Relaxed structures: amorphous Ge45Se36Te19

A learned potential made each cell by melting and quenching, and DFT then relaxed it at 0 K.

A cell of the glass, with its volume free (Ge45Se36Te19), relaxed in r2SCAN+rVV10:
100
Lattice="14.1709 0 0 0 14.1709 0 0 0 14.1709" pbc="T T T"
Ge 12.804 3.811 -0.001
Se 4.604 10.744 0.182
Ge 13.755 10.919 0.179
Te 9.663 0.957 0.406
Se 1.108 12.66 0.574
Ge 7.697 13.268 0.552
Ge 2.068 1.944 0.667
Ge 13.164 14.07 0.788
Ge 5.555 0.224 1.312
Te 8.427 11.012 1.707
Se 6.16 2.366 2.038
Ge 4.707 8.989 1.958
Ge 3.272 5.01 2.091
Se 1.22 6.209 2.18
Se 12.779 3.493 2.32
Ge 10.52 2.663 2.4
Ge 12.971 10.382 2.534
Se 9.07 4.593 2.612
Se 2.566 9.751 2.788
Se 11.595 12.378 2.772
Ge 5.327 6.241 3.139
Te 11.778 8.176 3.19
Te 4.219 13.225 3.222
Ge 6.495 10.187 3.355
Se 0.144 0.513 3.828
Ge 1.738 7.817 3.874
Te 2.711 3.034 3.951
Se 8.221 13.49 4.102
Ge 5.267 1.968 4.325
Te 8.048 8.261 4.305
Se 10.938 1.553 4.462
Se 0.183 10.902 4.504
Ge 13.045 12.9 4.6
Ge 8.232 3.841 4.683
Ge 10.206 9.967 4.731
Ge 6.212 12.294 4.794
Se 5.979 4.479 5.043
Se 3.706 6.913 5.039
Ge 8.637 1.424 5.129
Ge 13.837 8.071 5.362
Ge 1.908 0.582 5.568
Se 0.281 5.431 5.876
Ge 2.734 4.776 6.081
Se 9.786 4.831 6.211
Ge 7.076 9.718 6.771
Te 11.71 13.364 6.76
Se 4.558 10.035 6.892
Se 0.518 2.009 7.098
Se 10.818 9.258 7.105
Ge 5.15 12.467 7.135
Se 1.673 12.579 7.324
Se 4.395 1.794 7.357
Se 8.532 1.276 7.513
Te 1.515 8.582 7.739
Se 6.71 7.449 7.818
Ge 11.973 11.125 8.036
Ge 9.717 3.29 8.07
Ge 0.126 6.336 8.114
Se 11.931 6.34 8.349
Ge 0.308 10.861 8.445
Ge 2.46 3.052 8.502
Ge 6.139 3.387 8.547
Ge 9.058 7.163 8.631
Te 7.42 11.991 8.584
Ge 0.37 0.157 8.767
Ge 4.609 8.285 8.968
Ge 4.206 0.04 9.161
Te 11.782 2.258 9.381
Te 8.693 4.739 10.036
Ge 12.468 4.678 10.022
Se 0.698 4.967 10.001
Se 11.097 11.739 10.133
Te 4.54 5.126 10.166
Se 2.212 1.163 10.293
Te 6.426 1.311 10.405
Se 8.903 8.615 10.666
Se 13.019 8.555 10.798
Ge 5.875 12.323 10.801
Se 5.689 9.675 10.855
Te 1.12 11.679 10.886
Ge 12.864 13.193 11.119
Ge 6.66 5.736 11.759
Ge 10.863 8.067 11.826
Ge 8.779 2.501 12.037
Ge 4.776 2.756 12.1
Ge 11.598 5.74 12.059
Te 2.228 7.798 12.346
Ge 0.346 9.596 12.346
Te 8.248 12.421 12.291
Ge 4.499 8.98 12.818
Te 14.091 1.914 12.909
Se 6.904 3.692 13.246
Te 3.941 0.353 13.423
Ge 8.134 9.695 13.361
Se 10.463 4.169 13.494
Se 13.505 5.977 13.5
Se 11.988 12.314 13.451
Se 10.507 8.998 13.929
Te 5.855 7.073 14.015
Se 2.982 4.108 14.065

A cell of the glass, with its volume free (Ge45Se36Te19), relaxed in r2SCAN+rVV10:
100
Lattice="14.1924 0 0 0 14.1924 0 0 0 14.1924" pbc="T T T"
Se 6.341 9.499 0.015
Ge 13.948 13.783 0.185
Se 13.845 5.854 0.61
Te 6.078 6.246 0.843
Se 8.726 0.619 1.035
Se 10.402 7.216 0.99
Se 2.631 8.142 1.047
Se 13.62 9.833 0.999
Ge 8.626 5.173 1.389
Se 12 13.561 1.459
Se 1.486 13.003 1.66
Ge 2.601 0.952 1.838
Ge 5.129 3.923 1.811
Te 2.59 4.733 1.868
Ge 0.804 2.746 2.219
Ge 0.325 7.817 2.239
Ge 4.878 12.448 2.299
Ge 8.604 2.603 2.403
Te 11.32 3.281 2.389
Ge 7.322 9.512 2.385
Se 7.224 12.029 2.616
Ge 11.553 5.968 2.894
Se 4.526 0.45 3.177
Ge 13.091 12.514 3.464
Se 5.266 8.78 3.558
Ge 9.92 8.968 3.741
Ge 4.134 10.795 4
Te 10.487 11.732 3.955
Se 9.467 5.943 4.355
Te 5.532 4.49 4.502
Ge 14 5.289 4.606
Te 8.232 1.112 4.706
Te 1.706 10.284 4.681
Te 12.651 0.719 4.941
Se 1.141 3.02 4.856
Ge 7.633 12.189 5.22
Ge 3.092 4.197 5.625
Te 2.202 6.678 5.601
Te 12.208 8.586 5.597
Te 8.217 9.476 5.806
Se 5.112 11.984 5.874
Se 2.17 14.165 6.06
Ge 10.914 6.399 6.208
Ge 10.309 0.034 6.327
Ge 7.286 3.107 6.316
Ge 10.614 10.675 6.509
Se 12.591 4.779 6.563
Ge 0.01 0.199 6.986
Se 5.371 1.525 7.062
Ge 2.385 10.724 7.22
Se 4.252 9.041 7.595
Ge 3.804 3.185 7.738
Se 10.613 1.994 7.777
Ge 3.516 12.978 7.751
Se 9.273 6.422 7.924
Ge 2.318 7.663 8.101
Se 14.034 2.278 8.222
Se 0.747 9.407 8.39
Se 13.444 12.676 8.408
Te 5.217 5.152 8.704
Te 7.698 13.215 8.698
Se 7.167 9.252 9.107
Ge 9.132 1.061 9.35
Ge 1.983 2.403 9.261
Ge 5.849 0.856 9.563
Se 12.526 7.694 9.669
Ge 3.14 6.176 9.888
Ge 10.57 6.47 9.918
Se 7.54 2.668 9.977
Ge 4.961 9.917 9.951
Se 10.44 10.97 10.079
Se 2.202 0.253 10.221
Ge 13.776 0.159 10.295
Se 11.113 4.207 10.45
Te 1.225 4.56 10.596
Ge 8.601 9.661 10.907
Te 10.523 0.618 11.599
Se 9.239 7.465 11.686
Te 4.278 7.686 11.684
Se 0.709 8.253 11.93
Ge 12.429 8.666 11.995
Ge 10.937 12.23 12.05
Te 13.622 12.15 12.246
Se 4.65 3.867 12.348
Ge 6.358 5.681 12.28
Se 6.486 12.828 12.438
Te 2.78 11.342 12.551
Ge 11.221 4.235 12.851
Ge 7.783 10.833 12.938
Ge 8.009 1.499 13.095
Se 8.769 4.077 13.308
Ge 11.938 6.577 13.409
Te 3.649 0.842 13.543
Se 14.191 1.846 13.619
Ge 1.936 6.163 13.625
Ge 1.335 9.548 13.824
Ge 5.741 2.46 13.939
Se 9.84 11.398 14.007
Ge 4.614 12.593 13.973
Ge 11.666 2.026 14.087

A cell of the glass, with its volume free (Ge45Se36Te19), relaxed in r2SCAN+rVV10:
100
Lattice="14.2779 0 0 0 14.2779 0 0 0 14.2779" pbc="T T T"
Se 11.204 7.512 0.23
Te 0.121 9.78 0.236
Ge 5.137 2.785 0.283
Se 6.583 12.887 0.392
Se 8.748 5.031 0.497
Ge 11.784 9.834 0.658
Se 1.51 5.094 0.77
Se 8.38 9.371 0.843
Se 5.404 5.225 0.919
Ge 4.67 9.704 1.311
Ge 8.185 0.1 1.424
Te 3.218 11.849 1.416
Te 12.479 3.03 1.535
Se 14.001 13.577 1.543
Ge 6.805 10.882 1.774
Ge 3.428 5.593 2.146
Ge 10.282 4.365 2.183
Ge 10.995 6.709 2.444
Ge 14.141 4.782 2.482
Te 10.052 13.16 2.651
Ge 3.916 7.942 2.942
Te 6.953 1.848 2.996
Se 13.359 7.027 3.071
Ge 13.882 11.788 3.141
Se 3.164 1.422 3.2
Te 11.862 10.152 3.339
Ge 1.92 11.042 3.481
Ge 9.123 3.033 3.946
Ge 3.224 3.761 3.863
Te 9.408 8.048 3.938
Ge 0.682 1.333 4.173
Se 2.083 8.791 4.233
Te 6.65 11.685 4.191
Se 5.818 7.462 4.255
Se 0.867 3.959 4.577
Ge 8.678 13.628 5.005
Te 10.948 1.511 5.093
Se 3.009 12.273 5.246
Se 13.381 12.979 5.193
Se 11.776 5.177 5.447
Ge 4.045 0.825 5.571
Ge 13.859 6.636 5.694
Ge 5.587 9.471 5.729
Te 4.796 3.519 5.833
Te 8.332 4.484 6.041
Ge 10.131 6.93 6.32
Te 10.21 11.907 6.526
Ge 1.106 13.017 6.463
Se 1.646 1.146 6.587
Ge 10.66 3.481 6.856
Te 2.558 6.241 6.906
Te 12.708 8.855 6.876
Se 7.621 8.866 7.074
Ge 4.779 7.835 7.633
Se 6.097 12.361 7.572
Se 12.506 0.578 7.944
Se 8.704 1.024 7.938
Ge 8.124 11.031 8.022
Se 0.911 12.006 8.548
Se 13.873 4.118 8.641
Ge 3.462 4.309 8.676
Ge 10.45 13.624 8.743
Ge 11.982 2.693 8.848
Te 5.941 5.582 8.773
Ge 6.964 14.113 8.946
Ge 1.945 7.546 9.112
Ge 13.819 8.129 9.143
Ge 2.775 13.638 9.241
Se 10.497 6.051 9.312
Se 3.696 9.078 9.461
Se 5.283 1.28 9.693
Ge 12.828 5.953 9.862
Ge 12.175 11.401 10.117
Ge 7.641 10.69 10.528
Se 2.242 5.656 10.559
Se 1.104 0.623 10.836
Se 13.768 9.645 10.94
Se 11.065 2.423 10.985
Se 7.737 13.195 11.057
Te 7.734 3.69 11.246
Ge 6.052 5.813 11.393
Te 10.117 9.967 11.386
Te 3.789 12.165 11.4
Ge 9.667 5.598 11.584
Se 7.827 7.434 11.599
Ge 5.526 0.06 11.925
Se 13.266 5.628 12.15
Se 4.086 3.31 12.208
Te 12.261 13.003 12.406
Ge 1.875 13.475 12.62
Ge 1.712 2.512 12.657
Ge 3.827 5.807 12.696
Ge 11.48 4.126 12.787
Ge 7.08 9.524 12.956
Se 4.742 8.829 13.394
Ge 10.173 11.488 13.713
Ge 0.049 12.26 13.819
Se 9.185 1.268 13.88
Ge 7.622 3.076 13.866
Se 2.66 0.755 14.179

A cell of the glass, with its volume free (Ge45Se36Te19), relaxed in r2SCAN+rVV10:
100
Lattice="14.1898 0 0 0 14.1898 0 0 0 14.1898" pbc="T T T"
Ge 5.976 4.482 0.039
Ge 7.84 8.379 0.073
Ge 12.947 4.408 0.445
Se 12.296 12.802 0.457
Ge 9.574 5.184 0.741
Ge 0.413 13.208 0.819
Se 4.13 5.544 1.056
Se 5.273 12.333 1.133
Ge 6.44 0.264 1.398
Se 0.845 4.501 1.558
Se 9.417 7.461 1.803
Se 1.518 11.318 1.772
Te 5.703 8.58 1.869
Se 0.581 1.082 1.977
Te 7.575 3.834 1.96
Ge 3.164 13.571 2.018
Se 11.31 4.119 2.13
Se 4.761 1.719 2.387
Se 12.459 9.576 2.443
Ge 13.376 7.091 2.513
Se 8.465 11.56 2.943
Ge 6.118 10.947 3.032
Ge 11.267 12.639 2.978
Se 10.273 0.7 3.085
Ge 8.138 13.926 3.129
Te 1.857 7.72 3.392
Ge 7.393 7.048 3.455
Ge 0.201 10.546 3.795
Se 2.365 3.674 4.278
Te 13.547 13.229 4.499
Ge 4.936 0.882 4.667
Te 3.377 12.986 4.688
Se 12.273 7.186 5.006
Te 5.308 5.703 5.119
Ge 2.686 5.916 5.098
Se 7.213 0.509 5.216
Te 9.154 4.392 5.322
Te 13.064 2.851 5.476
Te 7.687 9.004 5.468
Ge 5.462 11.265 5.515
Ge 11.71 5.022 5.809
Se 3.658 9.598 5.819
Ge 0.321 8.221 5.926
Se 10.929 10.611 5.95
Ge 3.562 2.503 5.99
Ge 12.259 12.42 6.666
Se 1.639 1.209 6.861
Ge 9.458 7.2 7.002
Ge 6.133 7.442 6.96
Se 1.456 6.253 7.088
Se 10.581 14.023 7.244
Ge 11.613 1.952 7.487
Ge 9.745 3.55 7.759
Se 5.054 13.917 7.949
Ge 4.343 8.812 7.978
Ge 10.727 9.308 7.997
Te 4.319 3.792 8.104
Se 1.824 11.709 8.076
Se 11.286 5.403 8.209
Ge 2.756 13.881 8.369
Se 7.674 6.677 8.599
Ge 13.664 11.659 8.643
Te 13.299 9.055 8.708
Ge 1.683 2.901 8.985
Se 5.861 10.436 9.01
Se 12.928 1.931 9.488
Ge 2.395 8.039 9.485
Te 8.036 3.046 9.559
Se 9.653 10.953 9.569
Ge 5.174 1.572 9.701
Se 2.571 0.954 10.381
Te 0.074 5.747 10.51
Ge 9.344 0.752 10.799
Ge 12.176 3.922 10.82
Te 4.014 6.192 10.766
Ge 4.522 11.643 10.885
Ge 6.446 8.865 10.983
Te 13.259 12.534 11.031
Se 10.282 7.227 11.073
Se 2.659 9.916 11.227
Ge 8.993 9.22 11.314
Ge 10.576 12.501 11.352
Ge 2.147 4.372 11.483
Se 7.134 13.89 11.455
Ge 13.944 7.999 12.122
Ge 9.265 5.158 12.179
Se 6.078 10.69 12.572
Ge 3.942 8.369 12.706
Se 5.256 2.693 12.841
Se 7.044 6.204 12.909
Te 13.089 2.378 12.985
Se 1.78 13.665 13.17
Ge 7.082 1.151 13.318
Te 9.573 1.821 13.333
Te 9.887 10.639 13.468
Te 12.254 6.783 13.836
Se 1.644 7.713 13.785
Ge 2.151 5.353 13.861
Ge 1.567 1.884 13.961
Ge 12.605 10.258 14.153

A cell of the glass, with its volume free (Ge45Se36Te19), relaxed in r2SCAN+rVV10:
100
Lattice="14.1144 0 0 0 14.1144 0 0 0 14.1144" pbc="T T T"
Ge 12.504 8.358 0.319
Ge 0.336 5.14 0.543
Ge 2.786 12.387 0.516
Ge 0.465 9.793 0.771
Se 0.394 2.732 0.899
Te 2.885 5.783 0.897
Ge 7.817 13.779 0.967
Ge 6.686 5.356 1.104
Ge 10.793 11.666 1.304
Te 5.514 3.012 1.416
Ge 8.491 9.316 1.361
Se 9.059 5.537 1.483
Se 0.249 12.151 1.492
Se 3.195 0.639 2.037
Se 11.214 0.637 2.128
Te 12.676 6.344 2.054
Ge 7.608 1.741 2.413
Te 8.409 11.71 2.647
Ge 12.552 2.706 2.659
Se 1.139 8.672 2.786
Ge 1.952 2.543 2.921
Se 5.942 6.817 2.872
Te 4.207 11.219 2.854
Ge 8.306 7.313 3.019
Te 11.933 10.132 3.257
Ge 9.54 3.235 3.378
Ge 2.106 10.373 4.116
Se 14.102 1.377 4.153
Ge 12.985 13.111 4.243
Ge 3.772 13.665 4.201
Te 6.546 0.113 4.286
Ge 3.513 4.457 4.452
Ge 10.814 8.729 5.136
Se 9.89 1.426 5.236
Te 7.655 4.304 5.179
Te 0.857 4.803 5.286
Ge 9.301 6.663 5.346
Se 3.724 2.267 5.728
Te 0.963 12.115 5.695
Te 11.382 5.073 5.934
Se 2.469 8.723 5.877
Ge 5.006 8.238 6.018
Se 13.037 8.307 6.121
Ge 6.119 1.976 6.157
Ge 11.811 0.239 6.342
Se 9.73 10.534 6.25
Ge 0.95 2.385 6.65
Te 4.503 5.669 6.805
Ge 9.547 3.246 6.937
Se 5.971 12.108 7.115
Se 7.935 7.273 7.292
Ge 1.865 5.967 7.631
Se 12.627 2.157 7.66
Se 10.104 13.412 7.826
Ge 12.625 6.608 7.947
Ge 2.392 10.3 7.906
Ge 5.607 0.204 8.001
Ge 12.746 10.05 8.048
Ge 9.163 9.139 8.074
Ge 3.868 2.825 8.747
Te 4.634 8.594 8.669
Se 1.59 3.721 8.815
Se 13.99 12.92 8.76
Se 3.389 0.39 8.878
Ge 5.94 10.765 9.081
Ge 9.793 1.41 9.17
Se 11.099 8.305 9.222
Se 0.599 9.176 9.296
Se 7.126 4.33 9.413
Ge 11.774 12.283 9.646
Ge 13.846 1.118 9.797
Se 8.188 10.388 9.872
Se 10.902 4.46 9.976
Te 7.202 0.341 10.17
Se 11.614 0.463 10.832
Se 4.708 11.595 10.912
Ge 1.165 11.572 11.026
Ge 6.462 2.742 11.063
Ge 8.829 4.796 11.053
Se 1.649 6.27 11.222
Ge 12.651 3.354 11.393
Se 5.027 6.595 11.499
Te 3.9 2.696 11.758
Se 8.724 6.991 11.936
Se 12.509 7.484 12.227
Se 12.976 11.313 12.152
Ge 13.778 5.468 12.3
Ge 6.765 11.598 12.259
Se 1.43 14.007 12.448
Ge 3.361 5.255 12.487
Se 8.099 3.227 12.728
Ge 6.681 6.825 13.149
Te 9.481 13.419 13.071
Te 2.38 9.839 13.169
Ge 13.579 13.227 13.435
Se 11.435 3.03 13.529
Te 5.578 13.449 13.794
Ge 11.573 0.666 13.883
Se 10.368 9.583 13.867
Te 6.255 9.33 14.018

A cell of the glass, with its volume free (Ge45Se36Te19), relaxed in r2SCAN+rVV10:
100
Lattice="14.0889 0 0 0 14.0889 0 0 0 14.0889" pbc="T T T"
Ge 14.018 7.018 0.025
Ge 2.856 1.849 0.174
Te 9.822 8.531 0.153
Se 5.251 6.417 0.254
Ge 4.65 8.839 0.31
Ge 9.253 5.712 0.53
Ge 12.439 9.018 0.471
Te 4.339 12.507 0.476
Te 1.832 4.182 0.592
Se 9.009 2.35 0.795
Ge 11.345 2.926 0.864
Se 7.79 11.829 0.981
Se 0.318 12.271 1.056
Se 11.475 5.167 1.576
Se 5.691 3.517 1.955
Ge 9.673 13.342 1.954
Ge 6.441 7.834 2.119
Ge 3.867 5.234 2.234
Se 2.637 0.767 2.258
Te 1.263 7.719 2.318
Ge 8.511 9.783 2.281
Se 12.408 1.444 2.41
Ge 3.709 10.702 2.535
Se 8.275 6.273 2.804
Ge 13.099 9.316 2.931
Ge 8.669 2.562 3.223
Te 10.749 11.102 3.319
Ge 1.131 2.989 3.381
Se 7.593 0.432 3.703
Ge 4.547 1.771 3.769
Ge 6.995 4.377 3.921
Ge 0.161 5.737 3.855
Se 5.807 11.221 3.859
Se 4.905 7.425 3.989
Ge 10.959 2.117 4.234
Te 11.956 7.319 4.27
Ge 2.51 12.297 4.287
Se 0.181 13.011 4.33
Se 3.161 3.708 4.591
Ge 13.914 10.744 4.844
Ge 5.84 9.271 5.193
Se 11.603 4.064 5.51
Se 2.043 10.156 5.496
Se 1.568 6.571 5.731
Se 3.616 13.946 5.739
Te 10.943 0.017 5.862
Se 0.102 1.641 5.894
Ge 9.788 11.244 5.937
Te 8.305 8.536 5.953
Ge 8.206 0.802 6.113
Ge 13.347 8.014 6.693
Ge 6.727 3.268 6.825
Te 12.323 10.658 6.948
Te 7.001 12.63 6.999
Ge 13.44 3.633 7.051
Ge 2.07 1.065 7.205
Se 5.367 5.477 7.185
Ge 1.595 4.874 7.393
Te 4.686 9.621 7.516
Ge 3.496 3.179 7.739
Se 8.855 4.217 7.871
Se 11.831 6.451 7.953
Ge 7.006 8.678 8.268
Ge 10.264 1.079 8.397
Se 0.96 8.838 8.793
Se 1.496 13.494 8.844
Se 6.242 1.861 8.983
Ge 5.997 6.555 9.138
Ge 8.224 12.137 9.243
Ge 3.944 13.259 9.213
Te 12.723 2.15 9.253
Ge 1.705 6.558 9.277
Te 10.722 12.703 9.474
Ge 7.887 3.295 9.787
Se 8.405 9.799 9.799
Ge 12.371 6.612 10.226
Se 2.847 3.269 10.253
Te 3.886 7.294 10.581
Se 3.54 11.295 10.698
Se 0.275 5.6 10.977
Ge 0.261 9.482 11.016
Ge 3.61 1.054 11.053
Ge 11.307 3.229 11.212
Se 12.072 8.77 11.153
Se 9.278 1.985 11.264
Te 6.927 5.228 11.261
Se 10.604 5.471 11.359
Se 13.736 11.765 11.391
Te 7.143 13.181 11.495
Ge 4.258 4.652 12.04
Ge 5.281 11.457 12.29
Se 1.624 0.649 12.56
Se 6.227 9.299 12.577
Ge 8.916 11.327 12.859
Se 12.666 2.504 13.005
Te 5.197 1.945 13.072
Te 1.781 8.825 13.088
Ge 1.88 12.127 13.172
Te 10.906 13.142 13.457
Ge 12.806 11.359 13.679
